Relaxed structures from a DFT study of SiHI2 adsorbed on Co/Si-terminated CoSi2(110)

They can include metastable forms and reference structures, such as a clean host or a free molecule. Learned potentials proposed many of the starting structures, and made any amorphous part.

A slab (Co30HI2Si61), relaxed in rev-vdW-DF2 with the first 54 atoms held:
94
Lattice="11.3475 0 0 -3.7825 10.6985 0 0 0 25" pbc="T T F"
Co 0 0 6
Si 6.935 0.446 6
Si 9.456 1.337 6
Co 5.043 1.783 6
Si 0.63 2.229 6
Si 3.152 3.12 6
Co -1.261 3.566 6
Si 5.674 4.012 6
Si 8.195 4.904 6
Co 3.783 5.349 6
Si -0.63 5.795 6
Si 1.891 6.687 6
Co -2.522 7.132 6
Si 4.413 7.578 6
Si 6.935 8.47 6
Co 2.522 8.915 6
Si -1.891 9.361 6
Si 0.63 10.253 6
Si 1.261 0.446 7.891
Co 8.195 0.892 7.891
Si 3.783 1.337 7.891
Si 6.304 2.229 7.891
Co 1.891 2.675 7.891
Si 8.826 3.12 7.891
Si 0 4.012 7.891
Co 6.935 4.458 7.891
Si 2.522 4.904 7.891
Si 5.043 5.795 7.891
Co 0.63 6.241 7.891
Si 7.565 6.687 7.891
Si -1.261 7.578 7.891
Co 5.674 8.024 7.891
Si 1.261 8.47 7.891
Si 3.782 9.361 7.891
Co -0.63 9.807 7.891
Si 6.304 10.253 7.891
Co 0 0 9.783
Si 6.935 0.446 9.783
Si 9.456 1.337 9.783
Co 5.043 1.783 9.783
Si 0.63 2.229 9.783
Si 3.152 3.12 9.783
Co -1.261 3.566 9.783
Si 5.674 4.012 9.783
Si 8.195 4.904 9.783
Co 3.783 5.349 9.783
Si -0.63 5.795 9.783
Si 1.891 6.687 9.783
Co -2.522 7.132 9.783
Si 4.413 7.578 9.783
Si 6.935 8.47 9.783
Co 2.522 8.915 9.783
Si -1.891 9.361 9.783
Si 0.63 10.253 9.783
Co 1.893 2.674 11.593
Co 0.633 6.237 11.611
Co -0.633 9.822 11.607
Si 1.261 0.456 11.702
Co 8.189 0.889 11.676
Si 3.804 1.344 11.727
Si 6.285 2.191 11.698
Si 8.853 3.109 11.694
Si 0.005 4.012 11.702
Co 6.943 4.457 11.726
Si 2.525 4.911 11.692
Si 5.027 5.811 11.673
Si 7.589 6.697 11.699
Si -1.239 7.592 11.679
Co 5.677 8.024 11.716
Si 1.258 8.47 11.682
Si 3.763 9.361 11.682
Si 6.318 10.27 11.698
Si 5.553 3.963 13.371
Si 6.879 0.418 13.517
Si 9.498 1.353 13.517
Si 3.033 3.125 13.537
Si 8.345 4.95 13.465
Co -2.453 7.168 13.54
Si 4.301 7.54 13.495
Si 7.046 8.528 13.472
Co 2.493 8.906 13.544
Co 0.03 0.035 13.578
Si 0.727 2.265 13.59
Co -1.219 3.562 13.572
Co 3.785 5.317 13.636
Si -0.533 5.821 13.6
Si 1.839 6.654 13.572
Si -1.803 9.417 13.598
Si 0.57 10.219 13.56
Co 5.015 1.803 13.662
Si 4.362 5.002 15.751
I 4.764 2.372 16.244
I 6.678 5.851 16.465
H 3.577 5.324 16.99

A slab (Co30HI2Si61), relaxed in rev-vdW-DF2 with the first 54 atoms held:
94
Lattice="11.3475 0 0 -3.7825 10.6985 0 0 0 25" pbc="T T F"
Co 0 0 6
Si 6.935 0.446 6
Si 9.456 1.337 6
Co 5.043 1.783 6
Si 0.63 2.229 6
Si 3.152 3.12 6
Co -1.261 3.566 6
Si 5.674 4.012 6
Si 8.195 4.904 6
Co 3.783 5.349 6
Si -0.63 5.795 6
Si 1.891 6.687 6
Co -2.522 7.132 6
Si 4.413 7.578 6
Si 6.935 8.47 6
Co 2.522 8.915 6
Si -1.891 9.361 6
Si 0.63 10.253 6
Si 1.261 0.446 7.891
Co 8.195 0.892 7.891
Si 3.783 1.337 7.891
Si 6.304 2.229 7.891
Co 1.891 2.675 7.891
Si 8.826 3.12 7.891
Si 0 4.012 7.891
Co 6.935 4.458 7.891
Si 2.522 4.904 7.891
Si 5.043 5.795 7.891
Co 0.63 6.241 7.891
Si 7.565 6.687 7.891
Si -1.261 7.578 7.891
Co 5.674 8.024 7.891
Si 1.261 8.47 7.891
Si 3.782 9.361 7.891
Co -0.63 9.807 7.891
Si 6.304 10.253 7.891
Co 0 0 9.783
Si 6.935 0.446 9.783
Si 9.456 1.337 9.783
Co 5.043 1.783 9.783
Si 0.63 2.229 9.783
Si 3.152 3.12 9.783
Co -1.261 3.566 9.783
Si 5.674 4.012 9.783
Si 8.195 4.904 9.783
Co 3.783 5.349 9.783
Si -0.63 5.795 9.783
Si 1.891 6.687 9.783
Co -2.522 7.132 9.783
Si 4.413 7.578 9.783
Si 6.935 8.47 9.783
Co 2.522 8.915 9.783
Si -1.891 9.361 9.783
Si 0.63 10.253 9.783
Co 1.891 2.653 11.62
Co 0.644 6.252 11.607
Co -0.635 9.805 11.61
Si 1.244 0.428 11.736
Co 8.207 0.896 11.742
Si 3.8 1.343 11.726
Si 6.262 2.247 11.698
Si 8.823 3.167 11.664
Si 0.019 4.021 11.679
Co 6.914 4.459 11.661
Si 2.524 4.886 11.678
Si 5.016 5.782 11.686
Si 7.588 6.669 11.68
Si -1.261 7.577 11.699
Co 5.664 8.029 11.716
Si 1.261 8.472 11.691
Si 3.767 9.337 11.678
Si 6.331 10.255 11.694
Si 6.82 0.41 13.378
Si 9.571 1.447 13.467
Co -1.236 3.614 13.533
Si 5.629 4.007 13.516
Si 8.215 4.908 13.526
Si 4.316 7.519 13.505
Si 7.045 8.419 13.459
Si 0.523 10.206 13.54
Si 0.689 2.267 13.593
Si 3.081 3.095 13.569
Co 3.752 5.325 13.552
Si -0.535 5.833 13.562
Si 1.839 6.652 13.563
Co -2.482 7.113 13.572
Si -1.812 9.368 13.603
Co 7.57 10.645 13.617
Co 5.036 1.749 13.671
Co 2.493 8.918 13.653
Si 2.688 9.607 15.657
I 9.798 0.047 15.807
I 5.449 1.238 16.281
H 3.198 9.193 17.014

A slab (Co30HI2Si61), relaxed in rev-vdW-DF2 with the first 54 atoms held:
94
Lattice="11.3475 0 0 -3.7825 10.6985 0 0 0 25" pbc="T T F"
Co 0 0 6
Si 6.935 0.446 6
Si 9.456 1.337 6
Co 5.043 1.783 6
Si 0.63 2.229 6
Si 3.152 3.12 6
Co -1.261 3.566 6
Si 5.674 4.012 6
Si 8.195 4.904 6
Co 3.783 5.349 6
Si -0.63 5.795 6
Si 1.891 6.687 6
Co -2.522 7.132 6
Si 4.413 7.578 6
Si 6.935 8.47 6
Co 2.522 8.915 6
Si -1.891 9.361 6
Si 0.63 10.253 6
Si 1.261 0.446 7.891
Co 8.195 0.892 7.891
Si 3.783 1.337 7.891
Si 6.304 2.229 7.891
Co 1.891 2.675 7.891
Si 8.826 3.12 7.891
Si 0 4.012 7.891
Co 6.935 4.458 7.891
Si 2.522 4.904 7.891
Si 5.043 5.795 7.891
Co 0.63 6.241 7.891
Si 7.565 6.687 7.891
Si -1.261 7.578 7.891
Co 5.674 8.024 7.891
Si 1.261 8.47 7.891
Si 3.782 9.361 7.891
Co -0.63 9.807 7.891
Si 6.304 10.253 7.891
Co 0 0 9.783
Si 6.935 0.446 9.783
Si 9.456 1.337 9.783
Co 5.043 1.783 9.783
Si 0.63 2.229 9.783
Si 3.152 3.12 9.783
Co -1.261 3.566 9.783
Si 5.674 4.012 9.783
Si 8.195 4.904 9.783
Co 3.783 5.349 9.783
Si -0.63 5.795 9.783
Si 1.891 6.687 9.783
Co -2.522 7.132 9.783
Si 4.413 7.578 9.783
Si 6.935 8.47 9.783
Co 2.522 8.915 9.783
Si -1.891 9.361 9.783
Si 0.63 10.253 9.783
Co 8.195 0.888 11.632
Co 1.888 2.676 11.622
Co 0.626 6.246 11.605
Co -0.631 9.806 11.606
Si 1.256 0.444 11.686
Si 3.782 1.332 11.7
Si 6.29 2.198 11.706
Si 8.861 3.096 11.702
Si -0.022 4 11.723
Co 6.933 4.442 11.724
Si 2.509 4.904 11.694
Si 5.021 5.789 11.701
Si 7.56 6.711 11.66
Si -1.272 7.586 11.698
Co 5.663 8.025 11.705
Si 1.259 8.473 11.707
Si 3.754 9.37 11.708
Si 6.314 10.266 11.679
Si 8.3 4.976 13.391
Co 0.008 0.009 13.543
Si 9.457 1.303 13.535
Si 5.547 3.961 13.492
Si -0.55 5.828 13.533
Si 4.308 7.559 13.497
Si 7.029 8.494 13.496
Si 6.976 0.457 13.561
Co 5.035 1.732 13.579
Si 0.677 2.24 13.554
Si 3.097 3.074 13.577
Co 10.074 3.572 13.647
Co 3.734 5.339 13.564
Si 1.815 6.682 13.592
Co -2.51 7.117 13.626
Co 2.477 8.943 13.581
Si -1.849 9.393 13.568
Si 0.516 10.212 13.581
Si 8.775 6.687 15.799
I 9.283 3.998 16.136
H 7.548 6.646 16.659
I -0.91 7.768 17.313

A slab (Co30HI2Si61), relaxed in rev-vdW-DF2 with the first 54 atoms held:
94
Lattice="11.3475 0 0 -3.7825 10.6985 0 0 0 25" pbc="T T F"
Co 0 0 6
Si 6.935 0.446 6
Si 9.456 1.337 6
Co 5.043 1.783 6
Si 0.63 2.229 6
Si 3.152 3.12 6
Co -1.261 3.566 6
Si 5.674 4.012 6
Si 8.195 4.904 6
Co 3.783 5.349 6
Si -0.63 5.795 6
Si 1.891 6.687 6
Co -2.522 7.132 6
Si 4.413 7.578 6
Si 6.935 8.47 6
Co 2.522 8.915 6
Si -1.891 9.361 6
Si 0.63 10.253 6
Si 1.261 0.446 7.891
Co 8.195 0.892 7.891
Si 3.783 1.337 7.891
Si 6.304 2.229 7.891
Co 1.891 2.675 7.891
Si 8.826 3.12 7.891
Si 0 4.012 7.891
Co 6.935 4.458 7.891
Si 2.522 4.904 7.891
Si 5.043 5.795 7.891
Co 0.63 6.241 7.891
Si 7.565 6.687 7.891
Si -1.261 7.578 7.891
Co 5.674 8.024 7.891
Si 1.261 8.47 7.891
Si 3.782 9.361 7.891
Co -0.63 9.807 7.891
Si 6.304 10.253 7.891
Co 0 0 9.783
Si 6.935 0.446 9.783
Si 9.456 1.337 9.783
Co 5.043 1.783 9.783
Si 0.63 2.229 9.783
Si 3.152 3.12 9.783
Co -1.261 3.566 9.783
Si 5.674 4.012 9.783
Si 8.195 4.904 9.783
Co 3.783 5.349 9.783
Si -0.63 5.795 9.783
Si 1.891 6.687 9.783
Co -2.522 7.132 9.783
Si 4.413 7.578 9.783
Si 6.935 8.47 9.783
Co 2.522 8.915 9.783
Si -1.891 9.361 9.783
Si 0.63 10.253 9.783
Co 8.194 0.888 11.609
Co 6.932 4.456 11.608
Co 5.672 8.032 11.594
Si 1.24 0.457 11.698
Si 3.795 1.349 11.681
Si 6.302 2.227 11.684
Co 1.898 2.68 11.669
Si 8.818 3.116 11.693
Si -0.015 3.985 11.694
Si 2.566 4.884 11.701
Si 5.028 5.789 11.723
Co 0.625 6.232 11.73
Si 7.541 6.681 11.685
Si -1.286 7.575 11.699
Si 1.264 8.488 11.674
Si 3.771 9.371 11.694
Co -0.633 9.806 11.714
Si 6.306 10.252 11.705
Si 2.022 6.72 13.372
Co 5.063 1.789 13.545
Si 0.6 2.222 13.524
Si 3.204 3.127 13.523
Si -0.778 5.739 13.465
Co 8.749 7.117 13.541
Si 4.505 7.661 13.534
Si -2.015 9.338 13.47
Si 0.741 10.286 13.493
Co 11.306 0.012 13.578
Si 6.992 0.458 13.574
Si 9.356 1.303 13.572
Co 10.058 3.534 13.569
Si 5.744 4.016 13.559
Si 8.107 4.854 13.604
Si 6.837 8.461 13.611
Co 2.54 8.887 13.64
Co 3.805 5.384 13.662
Si 2.294 8.267 15.75
I 3.666 5.99 16.244
I -0.033 7.42 16.449
H 2.674 9.015 16.996

A slab (Co30HI2Si61), relaxed in rev-vdW-DF2 with the first 54 atoms held:
94
Lattice="11.3475 0 0 -3.7825 10.6985 0 0 0 25" pbc="T T F"
Co 0 0 6
Si 6.935 0.446 6
Si 9.456 1.337 6
Co 5.043 1.783 6
Si 0.63 2.229 6
Si 3.152 3.12 6
Co -1.261 3.566 6
Si 5.674 4.012 6
Si 8.195 4.904 6
Co 3.783 5.349 6
Si -0.63 5.795 6
Si 1.891 6.687 6
Co -2.522 7.132 6
Si 4.413 7.578 6
Si 6.935 8.47 6
Co 2.522 8.915 6
Si -1.891 9.361 6
Si 0.63 10.253 6
Si 1.261 0.446 7.891
Co 8.195 0.892 7.891
Si 3.783 1.337 7.891
Si 6.304 2.229 7.891
Co 1.891 2.675 7.891
Si 8.826 3.12 7.891
Si 0 4.012 7.891
Co 6.935 4.458 7.891
Si 2.522 4.904 7.891
Si 5.043 5.795 7.891
Co 0.63 6.241 7.891
Si 7.565 6.687 7.891
Si -1.261 7.578 7.891
Co 5.674 8.024 7.891
Si 1.261 8.47 7.891
Si 3.782 9.361 7.891
Co -0.63 9.807 7.891
Si 6.304 10.253 7.891
Co 0 0 9.783
Si 6.935 0.446 9.783
Si 9.456 1.337 9.783
Co 5.043 1.783 9.783
Si 0.63 2.229 9.783
Si 3.152 3.12 9.783
Co -1.261 3.566 9.783
Si 5.674 4.012 9.783
Si 8.195 4.904 9.783
Co 3.783 5.349 9.783
Si -0.63 5.795 9.783
Si 1.891 6.687 9.783
Co -2.522 7.132 9.783
Si 4.413 7.578 9.783
Si 6.935 8.47 9.783
Co 2.522 8.915 9.783
Si -1.891 9.361 9.783
Si 0.63 10.253 9.783
Co 8.197 0.881 11.64
Co 1.892 2.676 11.645
Co 6.932 4.468 11.643
Co 0.621 6.253 11.649
Co 5.66 8.029 11.601
Co -0.609 9.807 11.621
Si 1.263 0.433 11.701
Si 3.801 1.341 11.69
Si 6.299 2.228 11.685
Si 8.83 3.118 11.694
Si -0.011 4.011 11.69
Si 2.555 4.886 11.702
Si 5.015 5.792 11.727
Si 7.562 6.708 11.706
Si -1.289 7.595 11.703
Si 1.296 8.491 11.737
Si 3.753 9.359 11.725
Si 6.324 10.245 11.711
Si 0.64 2.215 13.548
Si 3.144 3.094 13.546
Si 5.689 4.01 13.539
Si -0.674 5.805 13.523
Si 1.834 6.604 13.468
Si 4.483 7.625 13.515
Si 6.968 0.488 13.562
Si 9.454 1.32 13.554
Co 5.054 1.786 13.557
Co -1.259 3.566 13.56
Si 8.184 4.916 13.552
Co 8.797 7.176 13.58
Si 6.838 8.439 13.599
Si -1.799 9.399 13.573
Si 0.583 10.264 13.577
Co -3.762 10.66 13.575
Co 3.781 5.376 13.667
Co 2.546 8.943 13.731
H 2.838 9.028 15.326
Si 1.797 7.715 15.496
I 3.514 5.888 16.32
I 0.257 8.293 17.318
